Relaxed structures from a DFT study of B on Ta's site in Ta2O5 (C2/c)

They can include metastable forms and reference structures, such as a clean host or a free molecule. Learned potentials proposed many of the starting structures, and made any amorphous part.

A periodic cell (BO120Ta47), relaxed in r2SCAN:
168
Lattice="-12.8228 0 -0.0563 -3.7247 7.3006 -10.7666 -3.7247 -7.3006 -10.7666" pbc="T T T"
O -17.921 -0.431 -20.876
O -7.748 0.547 -19.858
O -10.563 -0.365 -19.532
B -19.255 1.057 -19.515
O -13.076 0.298 -19.028
O -16.034 -0.299 -18.729
O -18.636 0.367 -18.317
O -12.089 -2.088 -18.171
Ta -16.609 1.252 -17.69
Ta -10.242 -1.207 -17.591
Ta -13.052 1.273 -17.461
O -14.842 1.921 -17.451
Ta -6.69 -1.231 -17.422
O -8.472 -0.535 -17.444
O -17.678 -2.091 -16.911
O -11.244 0.361 -16.865
O -17.668 2.762 -16.875
O -13.754 -0.275 -16.396
O -7.348 -2.736 -16.29
O -7.342 2.144 -16.325
O -16.698 0.256 -16.082
O -10.249 -2.175 -16.019
O -10.218 2.729 -16.03
O -12.751 -2.77 -15.489
O -6.35 -0.361 -15.473
O -12.738 2.098 -15.498
Ta -17.305 -1.212 -14.956
Ta -17.334 3.637 -14.963
Ta -10.894 -3.671 -14.905
O -15.527 -1.928 -14.851
Ta -10.893 1.236 -14.924
O -15.552 2.934 -14.857
O -9.121 -4.366 -14.79
Ta -13.757 -1.191 -14.827
O -9.127 0.507 -14.819
Ta -13.781 3.636 -14.76
Ta -7.326 -3.676 -14.713
Ta -7.344 1.196 -14.745
O -11.913 -0.327 -14.203
O -5.513 2.087 -14.152
O -11.932 4.534 -14.171
O -5.484 -2.791 -14.136
O -14.418 0.291 -13.677
O -7.995 -2.161 -13.613
O -8.023 2.697 -13.614
O -14.451 5.133 -13.646
O -14.437 -4.646 -13.532
O -17.312 -5.152 -13.38
O -10.908 -2.67 -13.354
O -17.305 -0.27 -13.37
O -17.331 4.594 -13.382
O -10.914 2.18 -13.34
O -13.415 -2.03 -12.863
O -6.983 -4.529 -12.763
O -6.979 0.349 -12.79
O -13.423 2.789 -12.816
O -7.015 5.201 -12.788
Ta -11.482 -1.118 -12.26
Ta -11.577 -6.091 -12.222
Ta -5.13 -3.664 -12.186
Ta -5.155 1.243 -12.209
O -16.198 1.938 -12.171
Ta -11.593 3.69 -12.23
Ta -5.193 6.083 -12.205
O -9.808 -5.382 -12.12
Ta -14.278 -3.483 -12.103
O -16.143 -3.058 -12.064
O -9.729 -0.439 -12.136
Ta -14.424 1.23 -12.088
O -9.809 4.377 -12.135
Ta -14.497 6.12 -12.085
Ta -8.009 -6.07 -12.026
Ta -7.963 -1.206 -12.042
Ta -8.034 3.658 -12.044
O -12.67 -4.543 -11.456
O -6.133 -2.096 -11.458
O -12.572 0.375 -11.519
O -6.185 2.778 -11.463
O -12.623 5.228 -11.469
O -15.071 -0.305 -10.984
O -15.118 4.587 -10.974
O -8.656 -2.684 -10.94
O -8.696 2.166 -10.917
O -8.689 7.025 -10.924
O -11.58 -2.121 -10.739
O -11.587 2.721 -10.661
O -11.633 -7.017 -10.625
O -5.117 -4.654 -10.628
O -5.146 0.279 -10.633
O -5.166 5.133 -10.626
O -7.661 -5.203 -10.1
O -14.112 -2.852 -10.137
O -7.65 -0.337 -10.093
O -14.095 2.075 -10.14
O -7.681 4.521 -10.096
O -14.633 -6.341 -9.947
Ta -12.247 1.206 -9.557
Ta -5.735 -6.146 -9.483
O -10.418 -4.332 -9.489
Ta -12.204 -3.647 -9.528
Ta -5.811 -1.213 -9.509
O -10.472 0.493 -9.458
Ta -5.843 3.629 -9.513
Ta -12.249 6.048 -9.546
Ta -8.643 -3.67 -9.374
O -4.043 -1.948 -9.424
Ta -15.097 -1.237 -9.387
Ta -8.691 1.192 -9.351
O -4.072 2.907 -9.435
Ta -15.119 3.621 -9.406
O -10.475 5.377 -9.438
Ta -8.681 6.077 -9.349
O -6.824 -2.755 -8.777
O -13.278 -0.331 -8.826
O -6.858 2.086 -8.77
O -13.284 4.508 -8.819
O -12.972 -5.062 -8.609
O -15.678 -4.823 -8.321
O -9.336 -2.14 -8.248
O -2.959 0.246 -8.22
O -9.367 2.689 -8.225
O -2.991 5.086 -8.21
O -12.153 -2.57 -8.023
O -12.251 2.164 -7.984
O -5.884 -5.12 -7.946
O -5.82 -0.261 -7.931
O -5.851 4.586 -7.938
O -14.727 -2.157 -7.494
O -14.762 2.76 -7.452
O -8.342 -4.48 -7.412
O -8.337 0.353 -7.404
Ta -12.887 -1.184 -6.87
Ta -12.932 3.659 -6.866
Ta -2.895 -3.74 -6.754
Ta -6.463 -3.61 -6.843
O -4.668 -2.974 -6.798
Ta -6.508 1.24 -6.82
O -11.154 4.368 -6.772
Ta -9.358 -1.199 -6.678
O -11.127 -0.453 -6.735
Ta -2.958 1.228 -6.651
O -4.73 1.946 -6.736
Ta -9.376 3.668 -6.664
O -7.508 -2.068 -6.083
O -13.945 0.342 -6.133
O -7.532 2.78 -6.075
O -10.031 -2.694 -5.561
O -3.636 -0.272 -5.539
O -10.048 2.192 -5.514
O -12.92 -2.167 -5.312
O -12.931 2.694 -5.297
O -6.511 0.287 -5.241
O -2.619 -2.795 -4.743
O -9.02 -0.328 -4.709
O -2.609 2.069 -4.702
Ta -13.598 1.183 -4.183
O -5.411 -1.939 -4.063
Ta -7.184 -1.232 -4.148
O -11.817 0.487 -4.079
Ta -3.62 -1.26 -3.987
Ta -10.046 1.198 -3.965
O -1.793 -0.36 -3.393
O -8.205 2.099 -3.371
O -4.272 0.252 -2.824
O -7.194 -0.278 -2.553
O -9.708 0.335 -2.02
O -12.531 -0.469 -1.411
O -2.442 0.333 -0.658

A periodic cell (BO120Ta47, charge +2), relaxed in r2SCAN:
168
Lattice="-12.8228 0 -0.0563 -3.7247 7.3006 -10.7666 -3.7247 -7.3006 -10.7666" pbc="T T T"
O -17.73 -0.208 -20.828
O -7.662 0.622 -19.859
O -10.537 -0.354 -19.541
B -6.663 1.186 -19.087
O -13.063 0.3 -19.042
O -16.047 -0.327 -18.705
O -12.07 -2.08 -18.172
O -18.699 0.431 -18.224
Ta -10.245 -1.201 -17.577
Ta -16.678 1.194 -17.63
O -14.923 1.925 -17.607
Ta -13.107 1.275 -17.485
Ta -6.722 -1.298 -17.356
O -8.468 -0.52 -17.445
O -17.672 -2.087 -16.895
O -11.272 0.361 -16.869
O -17.657 2.762 -16.909
O -13.797 -0.244 -16.402
O -7.374 -2.764 -16.275
O -7.358 2.171 -16.279
O -16.678 0.261 -16.072
O -10.237 -2.164 -16.006
O -10.23 2.733 -16.039
O -12.75 -2.752 -15.497
O -6.337 -0.371 -15.454
O -12.761 2.098 -15.519
Ta -10.892 1.246 -14.951
Ta -10.909 -3.667 -14.911
O -15.535 -1.927 -14.853
Ta -17.335 -1.258 -14.919
O -15.526 2.921 -14.857
Ta -17.298 3.618 -14.947
O -9.136 -4.389 -14.79
Ta -13.778 -1.183 -14.839
O -9.137 0.506 -14.819
Ta -13.754 3.639 -14.764
Ta -7.354 -3.734 -14.688
Ta -7.351 1.193 -14.721
O -11.906 -0.335 -14.186
O -5.498 2.08 -14.153
O -11.933 4.54 -14.17
O -5.487 -2.806 -14.135
O -14.407 0.298 -13.683
O -14.449 -4.65 -13.56
O -7.991 -2.179 -13.616
O -8.011 2.693 -13.603
O -14.454 5.154 -13.638
O -17.307 -5.161 -13.381
O -17.304 -0.277 -13.368
O -10.925 2.182 -13.359
O -17.294 4.596 -13.383
O -10.92 -2.68 -13.339
O -13.425 -2.025 -12.881
O -6.98 -4.535 -12.769
O -6.979 0.34 -12.782
O -13.424 2.8 -12.81
O -6.99 5.209 -12.784
Ta -11.476 -1.091 -12.313
Ta -11.538 -6.112 -12.238
Ta -5.124 -3.673 -12.191
Ta -5.152 1.249 -12.199
O -16.194 1.941 -12.168
Ta -11.578 3.682 -12.228
Ta -5.148 6.089 -12.201
O -9.778 -5.365 -12.127
Ta -14.297 -3.479 -12.144
O -16.154 -3.035 -12.104
O -9.737 -0.452 -12.131
Ta -14.422 1.237 -12.091
O -9.799 4.374 -12.133
Ta -14.445 6.125 -12.097
Ta -8.003 -6.079 -12.003
Ta -7.949 -1.224 -12.045
Ta -8.019 3.668 -12.041
O -12.672 -4.549 -11.508
O -6.151 -2.111 -11.465
O -12.566 0.36 -11.523
O -6.168 2.781 -11.46
O -12.598 5.244 -11.454
O -15.067 -0.309 -10.995
O -8.684 -2.701 -10.945
O -8.679 2.17 -10.922
O -15.068 4.699 -10.892
O -8.666 7.013 -10.932
O -11.612 -2.141 -10.726
O -11.582 2.709 -10.663
O -11.526 -7.037 -10.646
O -5.099 -4.645 -10.621
O -5.148 0.268 -10.633
O -5.144 5.137 -10.624
O -14.152 -2.898 -10.164
O -7.639 -5.208 -10.093
O -7.654 -0.351 -10.099
O -14.088 2.082 -10.145
O -7.656 4.52 -10.096
O -14.228 -6.067 -9.8
Ta -12.192 -3.606 -9.668
Ta -12.242 1.195 -9.553
Ta -5.73 -6.128 -9.491
O -10.459 -4.368 -9.505
Ta -5.822 -1.214 -9.51
O -10.465 0.493 -9.469
Ta -5.82 3.633 -9.506
Ta -12.178 6.035 -9.529
Ta -8.664 -3.675 -9.38
O -4.054 -1.955 -9.437
Ta -15.114 -1.242 -9.406
Ta -8.685 1.194 -9.361
O -4.041 2.927 -9.44
Ta -15.091 3.629 -9.381
O -10.424 5.355 -9.412
Ta -8.634 6.07 -9.346
O -13.206 -5.419 -8.996
O -6.848 -2.772 -8.787
O -13.255 -0.384 -8.846
O -6.843 2.085 -8.772
O -13.247 4.516 -8.811
O -9.359 -2.166 -8.26
O -2.943 0.251 -8.24
O -9.356 2.693 -8.236
O -2.961 5.098 -8.183
O -2.95 -4.744 -8.123
O -12.315 -2.784 -8.027
O -12.25 2.153 -7.981
O -5.877 -5.126 -7.95
O -5.825 -0.273 -7.932
O -5.839 4.595 -7.934
O -14.775 -2.123 -7.484
O -14.752 2.763 -7.452
O -8.363 -4.49 -7.418
O -8.34 0.346 -7.414
Ta -6.501 -3.608 -6.856
Ta -12.921 -1.227 -6.891
Ta -12.913 3.66 -6.864
O -4.721 -2.922 -6.764
O -11.154 -0.524 -6.812
Ta -6.504 1.243 -6.832
O -11.144 4.372 -6.769
Ta -9.366 -1.201 -6.695
Ta -2.948 1.217 -6.658
O -4.719 1.929 -6.745
Ta -9.366 3.665 -6.675
Ta -2.948 -3.611 -6.606
O -7.523 -2.074 -6.094
O -13.927 0.314 -6.145
O -7.523 2.787 -6.078
O -10.034 -2.693 -5.563
O -3.614 -0.281 -5.535
O -10.037 2.188 -5.532
O -12.924 -2.192 -5.324
O -6.507 0.279 -5.256
O -12.923 2.689 -5.299
O -2.61 -2.795 -4.722
O -9.02 -0.337 -4.729
O -2.603 2.06 -4.707
Ta -7.172 -1.236 -4.17
Ta -13.574 1.175 -4.189
O -5.4 -1.935 -4.055
O -11.8 0.474 -4.093
Ta -10.031 1.194 -3.981
Ta -3.622 -1.223 -3.949
O -1.771 -0.362 -3.388
O -8.197 2.098 -3.39
O -4.265 0.272 -2.829
O -7.17 -0.274 -2.575
O -9.675 0.348 -2.029
O -12.487 -0.454 -1.377
O -2.41 0.34 -0.653

A periodic cell (BO120Ta47, charge +4), relaxed in r2SCAN:
168
Lattice="-12.8228 0 -0.0563 -3.7247 7.3006 -10.7666 -3.7247 -7.3006 -10.7666" pbc="T T T"
O -18.179 -0.324 -20.722
O -7.625 0.302 -19.988
B -19.23 -0.352 -19.598
O -10.528 -0.344 -19.541
O -13.078 0.311 -19.065
O -16.051 -0.28 -18.807
O -18.637 0.263 -18.334
O -12.059 -2.072 -18.17
Ta -16.752 1.14 -17.684
Ta -10.242 -1.193 -17.564
O -14.973 1.893 -17.63
Ta -13.15 1.297 -17.516
O -8.458 -0.524 -17.405
Ta -6.737 -1.294 -17.168
O -17.67 -2.111 -16.857
O -11.258 0.367 -16.882
O -17.728 2.759 -16.928
O -13.776 -0.234 -16.43
O -7.345 2.16 -16.356
O -7.378 -2.842 -16.305
O -16.701 0.244 -16.096
O -10.194 2.747 -16.059
O -10.221 -2.166 -15.997
O -12.735 2.093 -15.56
O -12.73 -2.742 -15.496
O -6.347 -0.35 -15.482
Ta -10.86 1.26 -14.999
Ta -10.893 -3.654 -14.901
Ta -17.267 -1.272 -14.903
Ta -13.731 -1.16 -14.857
O -15.466 2.874 -14.863
Ta -17.187 3.596 -14.927
O -15.491 -1.933 -14.841
O -9.108 0.524 -14.834
Ta -13.685 3.631 -14.803
O -9.122 -4.381 -14.747
Ta -7.352 1.274 -14.719
Ta -7.337 -3.75 -14.626
O -11.89 -0.308 -14.216
O -5.48 2.102 -14.186
O -11.93 4.548 -14.181
O -5.462 -2.795 -14.119
O -14.402 0.314 -13.703
O -14.492 5.135 -13.733
O -7.96 -2.148 -13.641
O -7.998 2.745 -13.631
O -14.414 -4.639 -13.54
O -17.285 -5.14 -13.37
O -17.282 -0.256 -13.377
O -10.912 2.187 -13.383
O -17.286 4.587 -13.391
O -10.9 -2.649 -13.341
O -13.384 -1.982 -12.898
O -6.96 0.367 -12.821
O -13.406 2.814 -12.826
O -7.003 5.256 -12.784
O -6.962 -4.515 -12.743
Ta -11.437 -1.033 -12.342
Ta -11.567 -6.093 -12.247
Ta -5.076 -3.668 -12.16
Ta -14.248 -3.43 -12.152
O -9.692 -0.414 -12.16
Ta -5.142 1.268 -12.211
O -16.189 1.972 -12.192
Ta -11.563 3.66 -12.25
Ta -14.461 6.042 -12.175
Ta -5.151 6.096 -12.21
O -16.117 -3.016 -12.085
Ta -7.914 -1.206 -12.057
Ta -14.42 1.25 -12.119
O -9.79 4.382 -12.142
O -9.806 -5.376 -12.044
Ta -8.011 3.697 -12.026
Ta -8.007 -6.016 -11.882
O -12.642 -4.492 -11.476
O -6.12 -2.103 -11.465
O -12.554 0.401 -11.525
O -6.157 2.798 -11.471
O -12.609 5.242 -11.465
O -8.654 -2.685 -10.966
O -15.061 -0.249 -10.985
O -15.08 4.625 -10.962
O -8.669 2.185 -10.935
O -8.664 7.007 -10.938
O -11.534 -2.04 -10.736
O -11.573 2.732 -10.658
O -11.718 -7.031 -10.64
O -5.013 -4.686 -10.605
O -5.128 0.298 -10.639
O -5.135 5.137 -10.638
O -14.441 -6.107 -10.45
O -14.075 -2.78 -10.187
O -7.615 -5.186 -10.088
O -7.629 -0.331 -10.111
O -14.098 2.126 -10.149
O -7.644 4.532 -10.107
Ta -12.112 -3.477 -9.651
Ta -12.207 1.201 -9.561
Ta -12.111 5.988 -9.572
Ta -5.573 -6.201 -9.488
O -14.583 -5.282 -9.466
O -10.427 -4.33 -9.483
O -4.027 -1.935 -9.455
Ta -5.79 -1.185 -9.516
Ta -5.798 3.651 -9.502
Ta -8.63 -3.632 -9.381
Ta -15.097 -1.204 -9.402
O -10.445 0.513 -9.45
Ta -8.652 1.214 -9.367
O -4.007 3.002 -9.368
Ta -15.032 3.631 -9.399
O -10.391 5.338 -9.414
Ta -8.582 6.095 -9.328
O -13.261 -5.049 -8.809
O -6.811 -2.765 -8.798
O -13.242 -0.345 -8.817
O -6.827 2.1 -8.776
O -13.255 4.542 -8.814
O -15.711 5.533 -8.424
O -9.323 -2.128 -8.273
O -2.917 0.276 -8.215
O -9.338 2.701 -8.236
O -5.754 -5.155 -7.969
O -12.191 -2.645 -8.016
O -12.28 2.172 -7.992
O -5.803 -0.257 -7.932
O -5.824 4.619 -7.937
O -14.764 -2.171 -7.512
O -8.314 -4.498 -7.437
O -8.315 0.36 -7.416
O -14.797 2.87 -7.449
Ta -6.464 -3.636 -6.906
Ta -12.869 -1.174 -6.882
Ta -12.9 3.668 -6.852
O -4.648 -2.976 -6.837
Ta -6.492 1.256 -6.829
O -11.134 4.385 -6.776
Ta -9.316 -1.191 -6.69
O -11.114 -0.488 -6.745
O -4.711 1.946 -6.733
Ta -9.356 3.667 -6.671
Ta -2.941 1.248 -6.641
Ta -2.89 -3.451 -6.322
O -7.476 -2.079 -6.106
O -13.917 0.345 -6.136
O -7.513 2.794 -6.066
O -10 -2.713 -5.604
O -3.608 -0.25 -5.525
O -10.03 2.2 -5.521
O -12.953 -2.214 -5.342
O -12.899 2.695 -5.291
O -6.491 0.297 -5.246
O -9.002 -0.328 -4.725
O -2.585 2.074 -4.689
O -2.646 -2.721 -4.646
Ta -7.161 -1.211 -4.172
Ta -13.558 1.194 -4.179
O -11.793 0.475 -4.09
O -5.39 -1.908 -4.04
Ta -10.033 1.2 -3.975
Ta -3.69 -1.04 -3.85
O -1.777 -0.333 -3.372
O -8.191 2.103 -3.354
O -4.309 0.399 -2.81
O -7.171 -0.263 -2.559
O -9.697 0.306 -2.029
O -12.479 -0.485 -1.437
O -2.404 0.344 -0.641

A periodic cell (BO120Ta47, charge -1, atomic moments summing to 0.8 μB), relaxed in r2SCAN:
168
Lattice="-12.8228 0 -0.0563 -3.7247 7.3006 -10.7666 -3.7247 -7.3006 -10.7666" pbc="T T T"
O -10.52 -0.356 -19.565
O -13.068 0.252 -19.017
O -15.933 -0.34 -18.732
O -12.055 -2.095 -18.185
O -18.449 0.311 -18.045
Ta -16.72 1.179 -17.735
Ta -10.218 -1.2 -17.597
O -8.456 -0.474 -17.541
O -14.869 1.876 -17.493
Ta -6.671 -1.16 -17.441
Ta -13.125 1.228 -17.433
O -17.662 -2.11 -16.886
O -11.231 0.327 -16.866
O -17.668 2.78 -16.906
O -7.358 -2.698 -16.312
O -13.731 -0.307 -16.31
O -7.333 2.13 -16.345
O -10.222 -2.175 -16.031
O -16.627 0.278 -16.039
O -10.233 2.69 -16.029
O -12.736 -2.799 -15.487
O -12.737 2.064 -15.503
O -6.353 -0.369 -15.443
Ta -17.285 -1.182 -14.982
Ta -17.32 3.615 -14.98
Ta -10.892 -3.674 -14.909
O -15.54 -1.973 -14.852
Ta -10.905 1.161 -14.926
O -15.543 2.92 -14.864
O -9.122 -4.377 -14.815
O -9.12 0.477 -14.838
Ta -13.763 3.61 -14.772
Ta -7.342 -3.636 -14.746
Ta -13.768 -1.267 -14.735
Ta -7.347 1.188 -14.75
O -5.519 -2.769 -14.158
O -11.927 -0.366 -14.18
O -5.512 2.08 -14.165
O -11.91 4.502 -14.198
O -14.42 5.103 -13.659
O -14.448 -4.656 -13.551
O -8.035 -2.156 -13.615
O -14.437 0.247 -13.633
O -8.017 2.701 -13.635
O -17.331 -5.133 -13.37
O -17.319 -0.276 -13.364
O -10.9 2.133 -13.361
O -17.339 4.584 -13.401
O -10.904 -2.716 -13.342
O -7.019 -4.515 -12.789
O -13.438 -2.131 -12.781
O -7.014 0.358 -12.788
O -13.41 2.759 -12.829
O -7.009 5.207 -12.802
Ta -11.588 -6.06 -12.223
Ta -5.176 -3.582 -12.239
O -16.213 -2.914 -12.16
Ta -11.602 -1.226 -12.215
Ta -5.161 1.224 -12.214
O -16.208 1.946 -12.176
Ta -11.561 3.647 -12.248
O -9.786 4.36 -12.161
Ta -5.163 6.09 -12.225
Ta -8.01 -6.062 -12.065
O -9.812 -5.384 -12.114
O -9.817 -0.493 -12.148
Ta -14.434 1.231 -12.075
Ta -8.014 3.655 -12.06
Ta -14.441 6.098 -12.101
Ta -14.47 -3.691 -11.963
Ta -8.044 -1.185 -12.049
O -6.182 -2.044 -11.476
O -12.605 0.34 -11.481
O -6.176 2.781 -11.477
O -12.555 5.166 -11.534
O -12.614 -4.545 -11.447
O -8.671 -2.693 -10.923
O -15.113 -0.259 -10.948
O -8.69 2.165 -10.928
O -15.08 4.656 -10.918
O -8.676 7.033 -10.936
O -15.238 -5.026 -10.745
O -11.535 -2.159 -10.659
O -11.563 2.69 -10.667
O -11.664 -7.052 -10.645
O -5.243 -4.515 -10.65
O -5.166 0.286 -10.628
O -5.151 5.145 -10.641
O -13.999 6.836 -10.183
O -7.672 -5.213 -10.103
O -14.049 -2.741 -10.097
O -7.68 -0.337 -10.094
O -14.088 2.101 -10.135
O -7.655 4.521 -10.113
B -15.881 -5.343 -9.597
O -3.953 -6.414 -9.481
Ta -5.831 -6.081 -9.54
O -10.441 -4.359 -9.451
Ta -12.24 -3.683 -9.498
Ta -5.833 -1.232 -9.525
Ta -12.245 1.206 -9.55
O -4.057 2.921 -9.451
Ta -5.842 3.635 -9.528
O -10.41 5.316 -9.488
Ta -12.197 5.997 -9.536
Ta -8.68 -3.665 -9.351
O -4.053 -1.93 -9.424
Ta -15.099 -1.219 -9.376
O -10.471 0.495 -9.442
Ta -8.694 1.2 -9.357
Ta -15.119 3.628 -9.363
Ta -8.664 6.079 -9.363
O -6.843 -2.767 -8.772
O -13.272 -0.324 -8.793
O -6.852 2.092 -8.78
O -13.25 4.5 -8.81
O -13.068 -5.157 -8.695
O -2.955 -4.571 -8.379
O -9.352 -2.147 -8.242
O -2.953 0.274 -8.204
O -9.361 2.699 -8.232
O -2.944 5.14 -8.234
O -5.878 -5.13 -7.957
O -12.204 -2.641 -7.965
O -5.835 -0.263 -7.952
O -12.252 2.168 -7.976
O -5.826 4.587 -7.955
O -8.359 -4.518 -7.404
O -14.754 -2.106 -7.444
O -8.345 0.352 -7.408
O -14.761 2.785 -7.449
Ta -12.903 -1.189 -6.858
Ta -6.504 -3.643 -6.825
O -4.7 -2.978 -6.756
Ta -6.504 1.231 -6.83
Ta -12.913 3.668 -6.843
O -11.135 4.373 -6.772
Ta -2.922 -3.696 -6.718
Ta -9.361 -1.196 -6.668
O -11.133 -0.47 -6.739
O -4.73 1.948 -6.738
Ta -9.354 3.677 -6.67
Ta -2.955 1.238 -6.631
O -7.518 -2.082 -6.091
O -13.944 0.355 -6.119
O -7.527 2.772 -6.089
O -10.028 -2.71 -5.568
O -3.636 -0.267 -5.536
O -10.043 2.182 -5.537
O -12.926 -2.156 -5.288
O -6.512 0.272 -5.257
O -12.909 2.693 -5.284
O -2.629 -2.798 -4.755
O -9.023 -0.339 -4.713
O -2.606 2.093 -4.704
Ta -13.6 1.199 -4.168
O -5.409 -1.94 -4.069
Ta -7.191 -1.235 -4.14
O -11.821 0.491 -4.078
Ta -3.627 -1.263 -3.986
Ta -10.053 1.213 -3.975
O -1.794 -0.355 -3.397
O -8.202 2.083 -3.38
O -4.291 0.258 -2.853
O -7.189 -0.275 -2.563
O -9.692 0.329 -2.034
O -12.491 -0.505 -1.446
O -2.443 0.352 -0.708

A periodic cell (BO120Ta47, charge +1, atomic moments summing to 0.9 μB), relaxed in r2SCAN:
168
Lattice="-12.8228 0 -0.0563 -3.7247 7.3006 -10.7666 -3.7247 -7.3006 -10.7666" pbc="T T T"
O -18 -0.304 -20.863
O -7.749 0.58 -19.833
O -10.557 -0.365 -19.536
B -19.352 1.114 -19.356
O -13.079 0.287 -19.043
O -16.047 -0.308 -18.755
O -18.665 0.389 -18.284
O -12.076 -2.091 -18.165
Ta -16.624 1.251 -17.703
Ta -10.236 -1.221 -17.576
Ta -13.063 1.258 -17.477
O -14.856 1.918 -17.495
Ta -6.7 -1.259 -17.394
O -8.47 -0.534 -17.44
O -17.683 -2.101 -16.908
O -11.247 0.35 -16.869
O -17.66 2.765 -16.885
O -13.765 -0.277 -16.404
O -7.366 -2.75 -16.288
O -7.348 2.152 -16.307
O -16.704 0.242 -16.113
O -10.239 -2.181 -16.005
O -10.232 2.72 -16.031
O -12.749 -2.771 -15.488
O -6.351 -0.37 -15.467
O -12.743 2.077 -15.512
Ta -17.304 -1.215 -14.956
Ta -17.322 3.625 -14.96
Ta -10.901 -3.68 -14.899
O -15.527 -1.93 -14.851
Ta -10.887 1.215 -14.929
O -15.547 2.913 -14.871
O -9.127 -4.378 -14.779
Ta -13.759 -1.191 -14.832
O -9.126 0.496 -14.814
Ta -13.769 3.6 -14.794
Ta -7.336 -3.688 -14.701
Ta -7.341 1.191 -14.736
O -11.911 -0.336 -14.2
O -5.513 2.083 -14.153
O -11.95 4.533 -14.175
O -5.487 -2.792 -14.136
O -14.416 0.292 -13.68
O -14.484 5.125 -13.708
O -7.998 -2.165 -13.612
O -8.026 2.692 -13.611
O -14.446 -4.648 -13.536
O -17.317 -5.155 -13.375
O -17.301 -0.266 -13.377
O -17.326 4.586 -13.382
O -10.916 -2.682 -13.347
O -10.923 2.175 -13.348
O -13.419 -2.028 -12.868
O -6.99 -4.533 -12.76
O -6.981 0.345 -12.786
O -13.434 2.796 -12.823
O -7.01 5.2 -12.786
Ta -11.491 -1.132 -12.251
Ta -11.584 -6.101 -12.222
Ta -5.13 -3.656 -12.194
Ta -5.155 1.239 -12.204
O -16.199 1.941 -12.171
Ta -11.593 3.674 -12.244
Ta -14.477 6.068 -12.158
Ta -5.18 6.08 -12.203
O -9.817 -5.4 -12.098
Ta -14.285 -3.478 -12.111
O -16.149 -3.05 -12.071
O -9.739 -0.452 -12.128
Ta -14.427 1.228 -12.09
O -9.815 4.371 -12.135
Ta -8.01 -6.073 -12.023
Ta -7.968 -1.209 -12.039
Ta -8.034 3.656 -12.046
O -12.7 -4.57 -11.458
O -6.142 -2.101 -11.457
O -12.575 0.37 -11.517
O -6.183 2.775 -11.463
O -12.633 5.239 -11.458
O -15.076 -0.305 -10.985
O -8.667 -2.695 -10.942
O -8.695 2.167 -10.917
O -15.099 4.64 -10.943
O -8.684 7.011 -10.926
O -11.609 -2.152 -10.736
O -11.596 2.722 -10.666
O -11.673 -7.054 -10.626
O -5.115 -4.647 -10.629
O -5.149 0.272 -10.632
O -5.16 5.131 -10.624
O -7.66 -5.209 -10.093
O -14.13 -2.863 -10.138
O -7.656 -0.342 -10.092
O -14.098 2.082 -10.145
O -7.667 4.514 -10.097
O -14.742 -6.354 -9.951
Ta -12.251 1.199 -9.558
Ta -5.762 -6.115 -9.492
O -10.439 -4.342 -9.481
Ta -12.23 -3.668 -9.522
Ta -5.82 -1.218 -9.505
O -10.474 0.495 -9.461
Ta -5.834 3.62 -9.513
Ta -12.153 5.986 -9.531
Ta -8.665 -3.666 -9.371
O -4.05 -1.95 -9.421
Ta -15.106 -1.238 -9.39
Ta -8.692 1.192 -9.352
O -4.059 2.909 -9.441
Ta -15.111 3.623 -9.394
O -10.426 5.324 -9.404
Ta -8.622 6.078 -9.346
O -6.838 -2.76 -8.775
O -13.274 -0.344 -8.827
O -6.854 2.084 -8.768
O -13.272 4.511 -8.823
O -13.053 -5.135 -8.691
O -9.348 -2.143 -8.253
O -2.897 -4.79 -8.206
O -2.958 0.249 -8.222
O -9.363 2.688 -8.224
O -2.982 5.092 -8.203
O -12.194 -2.626 -8.002
O -12.256 2.161 -7.986
O -5.896 -5.119 -7.945
O -5.826 -0.266 -7.928
O -5.844 4.585 -7.939
O -14.744 -2.14 -7.482
O -14.763 2.764 -7.456
O -8.354 -4.488 -7.413
O -8.342 0.349 -7.405
Ta -12.9 -1.19 -6.866
Ta -12.927 3.65 -6.859
Ta -6.487 -3.607 -6.836
O -4.694 -2.957 -6.777
Ta -6.51 1.237 -6.82
O -11.154 4.369 -6.773
Ta -2.917 -3.687 -6.691
Ta -9.368 -1.196 -6.681
O -11.138 -0.467 -6.75
Ta -2.96 1.225 -6.65
O -4.732 1.941 -6.733
Ta -9.374 3.667 -6.664
O -7.52 -2.07 -6.082
O -13.947 0.339 -6.133
O -7.534 2.776 -6.069
O -10.031 -2.712 -5.58
O -3.635 -0.275 -5.533
O -10.051 2.191 -5.518
O -12.928 -2.167 -5.305
O -12.927 2.69 -5.291
O -6.517 0.283 -5.239
O -2.621 -2.798 -4.738
O -9.03 -0.333 -4.714
O -2.61 2.069 -4.7
Ta -7.19 -1.232 -4.151
Ta -13.602 1.179 -4.179
O -5.416 -1.938 -4.056
O -11.822 0.48 -4.081
Ta -3.628 -1.252 -3.973
Ta -10.055 1.198 -3.97
O -1.794 -0.364 -3.389
O -8.21 2.086 -3.359
O -4.28 0.256 -2.825
O -7.202 -0.287 -2.549
O -9.716 0.318 -2.028
O -12.511 -0.485 -1.407
O -2.442 0.333 -0.659
